Relaxed structures from a DFT study of N on O's site in amorphous Ga-Zn oxide (Ga:Zn = 5:1)

They can include metastable forms and reference structures, such as a clean host or a free molecule. Learned potentials proposed many of the starting structures, and made any amorphous part.

A periodic cell (Ga60NO101Zn12, charge -1), relaxed in HSE06:
174
Lattice="12.78 0 0 0 12.78 0 0 0 12.78" pbc="T T T"
O 12.1 0.066 0.024
Zn 9.496 3.898 0.212
O 12.023 5.523 0.326
Ga 9.939 8.722 0.263
O 6.775 5.226 0.435
Ga 0.939 6.137 0.361
O 1.729 4.477 0.488
O 10.789 10.392 0.593
O 4.992 2.185 0.725
Ga 7.177 9.272 0.653
O 8.251 2.41 0.809
O 8.337 7.817 0.785
O 10.986 2.69 0.887
O 0.682 9.472 0.913
O 2.294 12.477 0.923
Ga 0.127 3.302 1
Zn 4.919 4.288 1.266
Ga 0.589 0.08 1.433
Ga 7.962 6.165 1.45
Ga 8.063 12.359 1.367
Zn 4.029 0.536 1.508
Ga 4.575 7.529 1.538
Ga 6.608 2.188 1.61
O 9.531 5.29 1.565
O 10.949 8.236 1.807
O 7.814 10.6 1.841
O 0.903 1.841 2.049
O 1.298 6.749 2.059
O 6.107 8.399 2.063
O 9.529 0.26 2.216
O 4.346 5.897 2.199
O 3.344 8.807 2.165
Ga 11.713 9.952 2.239
O 6.728 0.491 2.273
Ga 9.725 2.134 2.27
Zn 10.875 6.401 2.301
Ga 1.509 8.584 2.254
O 12.399 11.826 2.608
O 12.693 4.255 2.678
O 6.031 3.479 2.763
O 4.519 11.961 2.94
O 3.772 1.805 3.231
O 7.274 6.188 3.167
Ga 1.353 5.326 3.252
O 11.13 1.66 3.52
O 8.734 3.271 3.455
O 0.308 9.194 3.477
Ga 8.564 10.413 3.511
O 10.358 10.635 3.491
Ga 10.882 12.502 3.527
Ga 2.009 1.919 3.569
Ga 6.76 7.915 3.803
O 2.786 4.359 3.86
Ga 7.143 4.483 3.891
Ga 3.886 9.071 3.945
Ga 5.963 12.695 3.931
Ga 12.17 3.045 4.101
O 8.459 8.678 4.098
Zn 4.224 5.745 4.156
O 10.8 6.617 4.293
Ga 3.289 12.018 4.295
Ga 4.843 2.762 4.41
O 7.479 11.639 4.445
O 1.757 0.243 4.453
O 3.286 7.436 4.54
O 5.564 9.357 4.529
O 2.692 10.296 4.6
O 6.316 1.599 4.786
O 1.039 2.743 4.876
O 5.483 4.456 4.964
O 0.842 5.665 4.997
Ga 9.456 3.612 5.133
Ga 9.898 7.986 5.099
Ga 0.951 9.796 5.073
Ga 11.833 5.575 5.421
O 10.478 12.485 5.402
N 11.223 3.849 5.475
O 8.106 4.817 5.51
O 6.283 7.238 5.502
O 4.576 12.571 5.482
Ga 2.104 4.188 5.698
O 0.157 11.187 5.877
O 3.683 2.629 6.001
O 11.233 8.92 5.976
Ga 0.846 0.073 6.125
O 8.989 2.118 6.128
O 1.184 8.335 6.222
Ga 2.728 7.241 6.332
Ga 7.578 11.404 6.256
Ga 7.226 1.637 6.42
Ga 5.626 8.84 6.403
Zn 10.977 10.849 6.415
O 3.291 5.495 6.47
Ga 7.453 6.22 6.494
Ga 10.466 1.092 6.566
O 8.93 7.389 6.613
O 8.96 10.293 6.608
Ga 3.916 0.951 6.775
O 12.356 1.308 6.817
Zn 4.966 4.39 6.973
O 6.095 10.565 6.963
O 11.872 6.283 7.148
Ga 12.396 8.039 7.119
O 3.953 8.457 7.086
O 7.233 0.043 7.322
O 2.278 0.129 7.27
O 6.239 2.77 7.381
O 1.328 4.045 7.404
Ga 8.489 8.876 7.666
O 6.297 5.705 7.844
Ga 0.038 2.773 7.885
O 6.756 8.345 7.963
O 9.955 0.942 8.334
O 11.729 11.378 8.296
O 4.545 0.314 8.411
Ga 5.768 11.661 8.448
O 11.271 3.59 8.554
Ga 11.217 5.408 8.621
O 1.838 10.352 8.625
O 2.028 7.537 8.728
Ga 3.24 9.038 8.725
Ga 2.571 3.735 8.849
O 12.123 8.609 8.817
O 4.395 3.767 8.875
Ga 2.881 11.993 8.876
Ga 5.944 7.09 9.011
O 1.373 2.324 9.104
O 9.663 6.312 9.092
Ga 6.187 3.027 9.169
Ga 0.107 10.258 9.151
O 4.26 10.665 9.174
Zn 9.655 2.636 9.313
O 9.124 9.344 9.289
O 7.992 3.741 9.387
Ga 11.014 12.668 9.354
O 4.571 8.029 9.83
Zn 10.491 8.108 9.768
Ga 1.273 6.539 10
O 6.96 11.408 9.967
Ga 8.418 5.359 10.091
O 12.257 5.954 10.078
O 2.14 4.928 10.242
O 12.179 0.89 10.308
O 2.071 12.58 10.431
O 6.819 6.307 10.487
Ga 8.614 10.626 10.509
Ga 1.246 1.46 10.726
O 6.321 1.991 10.654
O 10.172 11.674 10.714
O 12.772 10.287 11.04
O 9.77 2.027 11.175
O 2.873 2.32 11.323
O 9.627 5.019 11.44
Ga 4.511 8.934 11.446
Zn 4.672 1.702 11.607
Ga 11.134 6.045 11.625
O 10.756 7.827 11.636
O 2.887 9.766 11.64
Ga 6.163 11.696 11.649
Zn 7.955 1.61 11.652
Ga 2.746 4.057 11.784
O 1.304 7.321 11.751
Ga 11.405 1.638 11.943
Ga 5.71 5.904 11.926
O 0.244 2.561 12.037
Ga 1.173 9.197 11.992
Ga 11.486 11.309 12.009
Zn 2.872 11.754 12.004
O 4.44 4.625 12.103
O 8.506 9.733 12.072
O 4.654 12.55 12.071
O 5.823 9.948 12.27
O 7.634 12.559 12.385
O 4.766 7.424 12.49
